Relaxed surfaces of Re2C (P63/mmc)

Miller indices refer to the conventional cell with roughly a = 2.8 Å, c = 9.8 Å. A slab's termination, or an adsorbate's site, needn't be the most stable one. Unless it was free, the lattice is the bulk crystal's, which may come from another functional.

A (0001) slab (4 C and 8 Re atoms), relaxed in RPBE:
12
Lattice="2.8684 0 0 0 4.9682 0 0 0 24.4489" pbc="T T F"
C 1.434 0.751 7.589
Re 0 1.705 8.619
Re 1.434 4.123 8.701
Re 1.434 0.82 10.799
Re 0 3.348 10.84
C 0 1.672 12.21
C 1.434 4.156 12.239
Re 1.434 0.864 13.609
Re 0 3.304 13.65
Re 0 1.639 15.748
Re 1.434 4.189 15.83
C 0 3.235 16.86

A (0001) slab with H added as an adsorbate (16 C, 1 H and 32 Re atoms), relaxed in RPBE with the first 28 atoms held:
49
Lattice="5.7367 4.9682 0 -5.7367 4.9682 0 0 0 24.4489" pbc="T T F"
C -4.303 5.719 6.339
C -1.434 5.719 6.339
C 1.434 5.719 6.339
C 4.303 5.719 6.339
Re 0 1.705 7.369
Re -2.868 6.673 7.369
Re 0 6.673 7.369
Re 2.868 6.673 7.369
Re -4.303 4.123 7.451
Re -1.434 4.123 7.451
Re 1.434 4.123 7.451
Re 4.303 4.123 7.451
Re -4.303 5.788 9.549
Re -1.434 5.788 9.549
Re 1.434 5.788 9.549
Re 4.303 5.788 9.549
Re -2.868 3.348 9.59
Re 0 3.348 9.59
Re 2.868 3.348 9.59
Re 0 8.316 9.59
C 0 1.672 10.96
C -4.303 4.156 10.989
C -1.434 4.156 10.989
C 1.434 4.156 10.989
C 4.303 4.156 10.989
C -2.868 6.64 10.96
C 0 6.64 10.96
C 2.868 6.64 10.96
Re -2.87 3.305 12.406
Re 0 3.311 12.412
Re 2.87 3.305 12.406
Re -4.303 5.83 12.36
Re -1.434 5.832 12.356
Re 1.434 5.832 12.356
Re 4.303 5.83 12.36
Re 0 8.273 12.4
Re 0 1.623 14.495
Re -2.853 6.598 14.502
Re 0 6.613 14.503
Re 2.853 6.598 14.502
Re -4.303 4.193 14.569
Re -1.443 4.188 14.583
Re 1.443 4.188 14.582
Re 4.303 4.193 14.569
C -2.832 3.24 15.616
C 2.833 3.24 15.616
C 0 8.21 15.611
C 0 3.231 15.729
H 0.001 3.063 16.816

A (10-10) slab (8 C and 16 Re atoms), relaxed in RPBE:
24
Lattice="2.8684 0 0 0 9.9289 0 0 0 22.8003" pbc="T T F"
Re 1.434 6.028 7.385
Re 1.434 8.865 7.385
C 1.434 2.482 7.466
C 0 7.447 7.955
Re 0 1.105 8.087
Re 0 3.859 8.087
Re 0 6.047 9.719
Re 0 8.846 9.719
C 0 2.482 9.79
Re 1.434 1.076 10.567
Re 1.434 3.888 10.567
C 1.434 7.447 10.563
C 1.434 2.482 12.237
Re 1.434 6.041 12.233
Re 1.434 8.853 12.233
C 0 7.447 13.01
Re 0 1.083 13.081
Re 0 3.882 13.081
Re 0 6.07 14.713
Re 0 8.824 14.713
C 0 2.482 14.845
C 1.434 7.447 15.335
Re 1.434 1.063 15.416
Re 1.434 3.901 15.416

A (10-10) slab with H added as an adsorbate (24 C, 1 H and 48 Re atoms), relaxed in RPBE with the first 36 atoms held:
73
Lattice="8.6051 0 0 0 9.9289 0 0 0 22.8003" pbc="T T F"
Re 1.434 6.028 6.135
Re 4.303 6.028 6.135
Re 7.171 6.028 6.135
Re 1.434 8.865 6.135
Re 4.303 8.865 6.135
Re 7.171 8.865 6.135
C 1.434 2.482 6.216
C 4.303 2.482 6.216
C 7.171 2.482 6.216
C 0 7.447 6.705
C 2.868 7.447 6.705
C 5.737 7.447 6.705
Re 0 1.105 6.837
Re 2.868 1.105 6.837
Re 5.737 1.105 6.837
Re 0 3.859 6.837
Re 2.868 3.859 6.837
Re 5.737 3.859 6.837
C 0 2.482 8.54
C 2.868 2.482 8.54
C 5.737 2.482 8.54
Re 0 6.047 8.469
Re 2.868 6.047 8.469
Re 5.737 6.047 8.469
Re 0 8.846 8.469
Re 2.868 8.846 8.469
Re 5.737 8.846 8.469
Re 1.434 1.076 9.317
Re 4.303 1.076 9.317
Re 7.171 1.076 9.317
Re 1.434 3.888 9.317
Re 4.303 3.888 9.317
Re 7.171 3.888 9.317
C 1.434 7.447 9.313
C 4.303 7.447 9.313
C 7.171 7.447 9.313
C 1.434 2.482 11.017
C 4.274 2.483 10.996
C 7.199 2.483 10.997
Re 1.434 6.046 10.992
Re 4.297 6.046 10.985
Re 7.176 6.046 10.985
Re 1.434 8.848 10.992
Re 4.297 8.848 10.985
Re 7.176 8.848 10.985
Re 0.002 1.064 11.827
Re 2.867 1.064 11.827
Re 5.737 1.079 11.8
Re 0.002 3.9 11.827
Re 2.867 3.9 11.827
Re 5.737 3.886 11.8
C 0.008 7.447 11.794
C 2.861 7.447 11.794
C 5.737 7.447 11.774
C 5.737 2.482 13.497
Re 2.871 6.06 13.464
Re 5.737 6.087 13.473
Re 8.603 6.06 13.464
Re 2.871 8.834 13.465
Re 5.737 8.807 13.474
Re 8.603 8.834 13.465
Re 4.24 1.108 14.107
Re 7.234 1.108 14.107
Re 4.239 3.857 14.107
Re 7.234 3.857 14.107
C 4.294 7.447 14.093
C 7.18 7.447 14.093
Re 1.434 1.124 14.207
Re 1.434 3.841 14.207
C 1.434 7.447 14.351
C 2.914 2.482 14.793
C 8.56 2.482 14.793
H 1.434 7.446 15.45

A (10-10) slab with H added as an adsorbate (24 C, 1 H and 48 Re atoms), relaxed in RPBE with the first 36 atoms held:
73
Lattice="8.6051 0 0 0 9.9289 0 0 0 22.8003" pbc="T T F"
Re 1.434 6.028 6.135
Re 4.303 6.028 6.135
Re 7.171 6.028 6.135
Re 1.434 8.865 6.135
Re 4.303 8.865 6.135
Re 7.171 8.865 6.135
C 1.434 2.482 6.216
C 4.303 2.482 6.216
C 7.171 2.482 6.216
C 0 7.447 6.705
C 2.868 7.447 6.705
C 5.737 7.447 6.705
Re 0 1.105 6.837
Re 2.868 1.105 6.837
Re 5.737 1.105 6.837
Re 0 3.859 6.837
Re 2.868 3.859 6.837
Re 5.737 3.859 6.837
C 0 2.482 8.54
C 2.868 2.482 8.54
C 5.737 2.482 8.54
Re 0 6.047 8.469
Re 2.868 6.047 8.469
Re 5.737 6.047 8.469
Re 0 8.846 8.469
Re 2.868 8.846 8.469
Re 5.737 8.846 8.469
Re 1.434 1.076 9.317
Re 4.303 1.076 9.317
Re 7.171 1.076 9.317
Re 1.434 3.888 9.317
Re 4.303 3.888 9.317
Re 7.171 3.888 9.317
C 1.434 7.447 9.313
C 4.303 7.447 9.313
C 7.171 7.447 9.313
C 1.439 2.476 10.989
C 4.303 2.483 10.988
C 7.166 2.476 10.989
Re 1.434 6.042 10.986
Re 4.303 6.043 10.989
Re 7.171 6.042 10.986
Re 1.436 8.858 10.984
Re 4.303 8.852 10.982
Re 7.169 8.858 10.984
Re 0 1.079 11.841
Re 2.874 1.081 11.827
Re 5.731 1.081 11.827
Re 0 3.877 11.828
Re 2.871 3.883 11.836
Re 5.734 3.883 11.836
C 0 7.452 11.763
C 2.869 7.451 11.765
C 5.736 7.451 11.765
Re 0 8.809 13.441
C 0 2.498 13.522
Re 0 6.067 13.472
Re 2.873 6.069 13.462
Re 5.732 6.069 13.462
Re 2.865 8.829 13.471
Re 5.74 8.829 13.471
C 2.85 2.47 13.595
C 5.755 2.47 13.595
C 1.433 7.454 14.082
C 4.303 7.455 14.087
C 7.173 7.454 14.082
Re 1.415 1.082 14.235
Re 4.303 1.062 14.167
Re 7.19 1.082 14.235
Re 1.429 3.91 14.168
Re 4.303 3.884 14.161
Re 7.176 3.91 14.168
H 0 0.77 15.43

A (10-10) slab (24 C and 48 Re atoms), relaxed in RPBE with the first 36 atoms held:
72
Lattice="8.6051 0 0 0 9.9289 0 0 0 22.8003" pbc="T T F"
Re 1.434 6.028 6.135
Re 4.303 6.028 6.135
Re 7.171 6.028 6.135
Re 1.434 8.865 6.135
Re 4.303 8.865 6.135
Re 7.171 8.865 6.135
C 1.434 2.482 6.216
C 4.303 2.482 6.216
C 7.171 2.482 6.216
C 0 7.447 6.705
C 2.868 7.447 6.705
C 5.737 7.447 6.705
Re 0 1.105 6.837
Re 2.868 1.105 6.837
Re 5.737 1.105 6.837
Re 0 3.859 6.837
Re 2.868 3.859 6.837
Re 5.737 3.859 6.837
C 0 2.482 8.54
C 2.868 2.482 8.54
C 5.737 2.482 8.54
Re 0 6.047 8.469
Re 2.868 6.047 8.469
Re 5.737 6.047 8.469
Re 0 8.846 8.469
Re 2.868 8.846 8.469
Re 5.737 8.846 8.469
Re 1.434 1.076 9.317
Re 4.303 1.076 9.317
Re 7.171 1.076 9.317
Re 1.434 3.888 9.317
Re 4.303 3.888 9.317
Re 7.171 3.888 9.317
C 1.434 7.447 9.313
C 4.303 7.447 9.313
C 7.171 7.447 9.313
C 1.434 2.482 11.024
C 4.274 2.482 10.996
C 7.2 2.482 10.996
Re 1.434 6.043 10.986
Re 4.301 6.044 10.985
Re 7.173 6.044 10.985
Re 4.301 8.85 10.985
Re 7.173 8.85 10.985
Re 1.434 8.851 10.986
Re 0.003 1.062 11.835
Re 2.866 1.062 11.835
Re 5.737 1.082 11.8
Re 0.003 3.902 11.834
Re 2.866 3.902 11.834
Re 5.737 3.883 11.799
C 0 7.447 11.775
C 2.868 7.447 11.775
C 5.737 7.447 11.77
C 5.737 2.482 13.496
Re 0.001 6.077 13.469
Re 2.867 6.077 13.469
Re 5.737 6.083 13.464
Re 0.001 8.816 13.468
Re 2.867 8.816 13.468
Re 5.737 8.81 13.464
Re 4.243 1.114 14.111
Re 7.231 1.114 14.111
Re 4.243 3.85 14.111
Re 7.231 3.85 14.111
C 1.434 7.447 14.104
C 4.303 7.447 14.093
C 7.17 7.447 14.093
Re 1.434 1.131 14.209
Re 1.434 3.833 14.209
C 2.917 2.482 14.804
C 8.556 2.482 14.804
